Relaxed structures from a DFT study of atomic H adsorbed on Ir(211) precovered with 3.7 O per nm²

They can include metastable forms and reference structures, such as a clean host or a free molecule. Learned potentials proposed many of the starting structures, and made any amorphous part.

A slab (HIr72O4), relaxed in rev-vdW-DF2 with the first 36 atoms held:
77
Lattice="10.5678 0 0 -2.1136 10.3543 0 0 0 22.5" pbc="T T F"
Ir 9.511 0.863 6
Ir 7.397 2.589 6
Ir 5.284 4.314 6
Ir 3.17 6.04 6
Ir 1.057 7.766 6
Ir -1.057 9.492 6
Ir 3.523 0 6.788
Ir 1.409 1.726 6.788
Ir -0.705 3.451 6.788
Ir 7.75 5.177 6.788
Ir 5.636 6.903 6.788
Ir 3.523 8.629 6.788
Ir 5.988 0.863 7.575
Ir 3.875 2.589 7.575
Ir 1.761 4.314 7.575
Ir -0.352 6.04 7.575
Ir 8.102 7.766 7.575
Ir 5.988 9.492 7.575
Ir 0 0 8.363
Ir 8.454 1.726 8.363
Ir 6.341 3.451 8.363
Ir 4.227 5.177 8.363
Ir 2.114 6.903 8.363
Ir 0 8.629 8.363
Ir 2.466 0.863 9.151
Ir 0.352 2.589 9.151
Ir 8.806 4.314 9.151
Ir 6.693 6.04 9.151
Ir 4.579 7.766 9.151
Ir 2.466 9.492 9.151
Ir 7.045 0 9.938
Ir 4.932 1.726 9.938
Ir 2.818 3.451 9.938
Ir 0.705 5.177 9.938
Ir -1.409 6.903 9.938
Ir 7.045 8.629 9.938
Ir 9.5 0.85 10.707
Ir 7.375 2.565 10.701
Ir 5.268 4.295 10.72
Ir 3.157 6.024 10.709
Ir 1.04 7.746 10.72
Ir -1.076 9.465 10.701
Ir 1.39 1.703 11.46
Ir 9.844 3.429 11.46
Ir 7.732 5.159 11.466
Ir 5.615 6.881 11.481
Ir 3.505 8.604 11.481
Ir 1.394 10.334 11.466
Ir 6.005 0.874 12.293
Ir 3.871 2.606 12.28
Ir 1.759 4.312 12.287
Ir -0.335 6.041 12.28
Ir 8.108 7.785 12.293
Ir 5.989 9.493 12.252
Ir 0.01 0.006 13.112
Ir 8.457 1.738 13.113
Ir 6.363 3.461 13.103
Ir 4.236 5.166 13.1
Ir 2.1 6.91 13.101
Ir 0.004 8.653 13.103
Ir 2.43 0.852 13.764
Ir 0.323 2.554 13.761
Ir 8.803 4.278 13.764
Ir 6.723 6.068 13.784
Ir 4.543 7.722 13.834
Ir 2.486 9.527 13.784
Ir 6.951 0.047 14.617
Ir 4.926 1.652 14.582
Ir 2.766 3.481 14.646
Ir 0.743 5.133 14.646
Ir 9.087 6.884 14.582
Ir 7.109 8.547 14.617
H 4.22 7.326 15.353
O 6.197 9.748 15.785
O 4.151 2.739 15.89
O -0.262 6.342 15.89
O 1.868 4.446 16.067

A slab (HIr72O4), relaxed in rev-vdW-DF2 with the first 36 atoms held:
77
Lattice="10.5678 0 0 -2.1136 10.3543 0 0 0 22.5" pbc="T T F"
Ir 9.511 0.863 6
Ir 7.397 2.589 6
Ir 5.284 4.314 6
Ir 3.17 6.04 6
Ir 1.057 7.766 6
Ir -1.057 9.492 6
Ir 3.523 0 6.788
Ir 1.409 1.726 6.788
Ir -0.705 3.451 6.788
Ir 7.75 5.177 6.788
Ir 5.636 6.903 6.788
Ir 3.523 8.629 6.788
Ir 5.988 0.863 7.575
Ir 3.875 2.589 7.575
Ir 1.761 4.314 7.575
Ir -0.352 6.04 7.575
Ir 8.102 7.766 7.575
Ir 5.988 9.492 7.575
Ir 0 0 8.363
Ir 8.454 1.726 8.363
Ir 6.341 3.451 8.363
Ir 4.227 5.177 8.363
Ir 2.114 6.903 8.363
Ir 0 8.629 8.363
Ir 2.466 0.863 9.151
Ir 0.352 2.589 9.151
Ir 8.806 4.314 9.151
Ir 6.693 6.04 9.151
Ir 4.579 7.766 9.151
Ir 2.466 9.492 9.151
Ir 7.045 0 9.938
Ir 4.932 1.726 9.938
Ir 2.818 3.451 9.938
Ir 0.705 5.177 9.938
Ir -1.409 6.903 9.938
Ir 7.045 8.629 9.938
Ir 9.493 0.841 10.709
Ir 7.384 2.564 10.708
Ir 5.263 4.297 10.711
Ir 3.148 6.013 10.704
Ir 1.044 7.742 10.711
Ir -1.078 9.473 10.708
Ir 1.395 1.704 11.468
Ir 9.845 3.433 11.467
Ir 7.734 5.155 11.463
Ir 5.616 6.888 11.463
Ir 3.512 8.606 11.463
Ir 1.391 10.334 11.464
Ir 5.987 0.868 12.27
Ir 3.887 2.592 12.286
Ir 1.779 4.336 12.289
Ir -0.352 6.053 12.284
Ir 8.107 7.766 12.27
Ir 6.009 9.516 12.304
Ir 0.004 0.026 13.107
Ir 8.478 1.735 13.107
Ir 6.344 3.452 13.115
Ir 4.228 5.21 13.108
Ir 2.145 6.91 13.109
Ir 0 8.632 13.117
Ir 2.464 0.827 13.765
Ir 0.384 2.627 13.779
Ir 8.77 4.305 13.765
Ir 6.669 5.987 13.756
Ir 4.615 7.809 13.79
Ir 2.418 9.458 13.757
Ir 4.972 1.667 14.638
Ir 2.731 3.454 14.599
Ir 0.719 5.094 14.597
Ir 9.094 6.928 14.639
Ir 7.034 8.589 14.619
Ir 4.896 10.335 14.619
H 6.255 9.818 15.651
O 3.968 2.89 15.88
O -0.079 6.188 15.885
O 6.158 0.969 16.023
O 8.173 7.953 16.022

A slab (HIr72O4), relaxed in rev-vdW-DF2 with the first 36 atoms held:
77
Lattice="10.5678 0 0 -2.1136 10.3543 0 0 0 22.5" pbc="T T F"
Ir 9.511 0.863 6
Ir 7.397 2.589 6
Ir 5.284 4.314 6
Ir 3.17 6.04 6
Ir 1.057 7.766 6
Ir -1.057 9.492 6
Ir 3.523 0 6.788
Ir 1.409 1.726 6.788
Ir -0.705 3.451 6.788
Ir 7.75 5.177 6.788
Ir 5.636 6.903 6.788
Ir 3.523 8.629 6.788
Ir 5.988 0.863 7.575
Ir 3.875 2.589 7.575
Ir 1.761 4.314 7.575
Ir -0.352 6.04 7.575
Ir 8.102 7.766 7.575
Ir 5.988 9.492 7.575
Ir 0 0 8.363
Ir 8.454 1.726 8.363
Ir 6.341 3.451 8.363
Ir 4.227 5.177 8.363
Ir 2.114 6.903 8.363
Ir 0 8.629 8.363
Ir 2.466 0.863 9.151
Ir 0.352 2.589 9.151
Ir 8.806 4.314 9.151
Ir 6.693 6.04 9.151
Ir 4.579 7.766 9.151
Ir 2.466 9.492 9.151
Ir 7.045 0 9.938
Ir 4.932 1.726 9.938
Ir 2.818 3.451 9.938
Ir 0.705 5.177 9.938
Ir -1.409 6.903 9.938
Ir 7.045 8.629 9.938
Ir 9.491 0.846 10.719
Ir 7.381 2.561 10.7
Ir 5.268 4.297 10.708
Ir 3.15 6.018 10.697
Ir 1.045 7.743 10.712
Ir -1.074 9.474 10.703
Ir 1.387 1.705 11.475
Ir 9.845 3.434 11.465
Ir 7.735 5.155 11.457
Ir 5.617 6.881 11.459
Ir 3.51 8.606 11.463
Ir 1.392 10.332 11.467
Ir 6.002 0.878 12.293
Ir 3.883 2.602 12.252
Ir 1.779 4.334 12.289
Ir -0.352 6.06 12.283
Ir 8.101 7.767 12.29
Ir 6.004 9.486 12.285
Ir 8.428 1.759 13.129
Ir 6.356 3.462 13.112
Ir 4.233 5.191 13.11
Ir 2.132 6.917 13.099
Ir 0.013 8.629 13.106
Ir -2.096 10.33 13.133
Ir 2.458 0.827 13.767
Ir 0.404 2.642 13.809
Ir 8.772 4.326 13.77
Ir 6.662 6.005 13.758
Ir 4.57 7.729 13.766
Ir 2.481 9.519 13.779
H 9.795 1.232 14.312
Ir 4.973 1.64 14.612
Ir 2.746 3.489 14.612
Ir 0.718 5.111 14.587
Ir 9.108 6.929 14.647
Ir 7.076 8.548 14.645
Ir 4.827 10.335 14.589
O 4.061 2.82 15.815
O -0.055 6.201 15.887
O 6.086 9.798 15.861
O 8.197 7.867 16.076

A slab (HIr72O4), relaxed in rev-vdW-DF2 with the first 36 atoms held:
77
Lattice="10.5678 0 0 -2.1136 10.3543 0 0 0 22.5" pbc="T T F"
Ir 9.511 0.863 6
Ir 7.397 2.589 6
Ir 5.284 4.314 6
Ir 3.17 6.04 6
Ir 1.057 7.766 6
Ir -1.057 9.492 6
Ir 3.523 0 6.788
Ir 1.409 1.726 6.788
Ir -0.705 3.451 6.788
Ir 7.75 5.177 6.788
Ir 5.636 6.903 6.788
Ir 3.523 8.629 6.788
Ir 5.988 0.863 7.575
Ir 3.875 2.589 7.575
Ir 1.761 4.314 7.575
Ir -0.352 6.04 7.575
Ir 8.102 7.766 7.575
Ir 5.988 9.492 7.575
Ir 0 0 8.363
Ir 8.454 1.726 8.363
Ir 6.341 3.451 8.363
Ir 4.227 5.177 8.363
Ir 2.114 6.903 8.363
Ir 0 8.629 8.363
Ir 2.466 0.863 9.151
Ir 0.352 2.589 9.151
Ir 8.806 4.314 9.151
Ir 6.693 6.04 9.151
Ir 4.579 7.766 9.151
Ir 2.466 9.492 9.151
Ir 7.045 0 9.938
Ir 4.932 1.726 9.938
Ir 2.818 3.451 9.938
Ir 0.705 5.177 9.938
Ir -1.409 6.903 9.938
Ir 7.045 8.629 9.938
Ir 9.503 0.848 10.71
Ir 7.382 2.57 10.706
Ir 5.263 4.3 10.719
Ir 3.153 6.017 10.703
Ir 1.044 7.745 10.714
Ir -1.078 9.468 10.701
Ir 1.397 1.703 11.463
Ir 9.845 3.428 11.471
Ir 7.726 5.16 11.474
Ir 5.612 6.889 11.474
Ir 3.507 8.604 11.469
Ir 1.397 10.329 11.464
Ir 5.991 0.858 12.288
Ir 3.896 2.59 12.283
Ir 1.772 4.33 12.292
Ir -0.345 6.051 12.253
Ir 8.111 7.783 12.293
Ir 5.979 9.503 12.28
Ir 0.015 0.012 13.1
Ir 8.463 1.72 13.111
Ir 6.339 3.46 13.112
Ir 4.234 5.192 13.095
Ir 2.118 6.909 13.102
Ir -0.001 8.648 13.116
Ir 2.459 0.832 13.765
Ir 0.367 2.62 13.779
Ir 8.777 4.276 13.763
Ir 6.734 6.063 13.783
Ir 4.542 7.751 13.833
Ir 2.429 9.469 13.763
Ir 7.003 0.052 14.646
Ir 4.97 1.68 14.65
Ir 2.733 3.433 14.585
Ir 0.748 5.09 14.613
Ir 9.075 6.932 14.613
Ir 7.062 8.555 14.589
H 4.204 7.364 15.351
O -0.162 6.267 15.809
O 3.958 2.893 15.888
O 6.303 9.674 15.874
O 6.088 0.988 16.074

A slab (HIr72O4), relaxed in rev-vdW-DF2 with the first 36 atoms held:
77
Lattice="10.5678 0 0 -2.1136 10.3543 0 0 0 22.5" pbc="T T F"
Ir 9.511 0.863 6
Ir 7.397 2.589 6
Ir 5.284 4.314 6
Ir 3.17 6.04 6
Ir 1.057 7.766 6
Ir -1.057 9.492 6
Ir 3.523 0 6.788
Ir 1.409 1.726 6.788
Ir -0.705 3.451 6.788
Ir 7.75 5.177 6.788
Ir 5.636 6.903 6.788
Ir 3.523 8.629 6.788
Ir 5.988 0.863 7.575
Ir 3.875 2.589 7.575
Ir 1.761 4.314 7.575
Ir -0.352 6.04 7.575
Ir 8.102 7.766 7.575
Ir 5.988 9.492 7.575
Ir 0 0 8.363
Ir 8.454 1.726 8.363
Ir 6.341 3.451 8.363
Ir 4.227 5.177 8.363
Ir 2.114 6.903 8.363
Ir 0 8.629 8.363
Ir 2.466 0.863 9.151
Ir 0.352 2.589 9.151
Ir 8.806 4.314 9.151
Ir 6.693 6.04 9.151
Ir 4.579 7.766 9.151
Ir 2.466 9.492 9.151
Ir 7.045 0 9.938
Ir 4.932 1.726 9.938
Ir 2.818 3.451 9.938
Ir 0.705 5.177 9.938
Ir -1.409 6.903 9.938
Ir 7.045 8.629 9.938
Ir 9.489 0.849 10.717
Ir 7.382 2.561 10.706
Ir 5.268 4.297 10.707
Ir 3.149 6.018 10.698
Ir 1.045 7.742 10.712
Ir -1.073 9.473 10.704
Ir 1.385 1.707 11.473
Ir 9.844 3.434 11.468
Ir 7.734 5.154 11.457
Ir 5.617 6.883 11.458
Ir 3.51 8.605 11.464
Ir 1.393 10.332 11.468
Ir 6.009 0.881 12.295
Ir 3.886 2.598 12.252
Ir 1.774 4.33 12.29
Ir -0.351 6.057 12.284
Ir 8.101 7.763 12.286
Ir 6.01 9.489 12.283
Ir 6.35 3.466 13.108
Ir 4.233 5.19 13.112
Ir 2.135 6.913 13.103
Ir 0.016 8.627 13.109
Ir -2.094 10.336 13.088
Ir 8.447 1.744 13.17
Ir 2.446 0.824 13.764
Ir 0.398 2.618 13.817
Ir 8.765 4.344 13.771
Ir 6.661 6.012 13.76
Ir 4.571 7.731 13.766
Ir 2.48 9.52 13.779
Ir 4.973 1.638 14.613
H 9.394 1.916 14.605
Ir 2.74 3.478 14.606
Ir 0.724 5.109 14.591
Ir 9.105 6.941 14.646
Ir 7.082 8.577 14.643
Ir 4.832 10.327 14.59
O 4.061 2.815 15.812
O -0.059 6.204 15.88
O 6.073 9.784 15.881
O 8.215 7.901 16.069
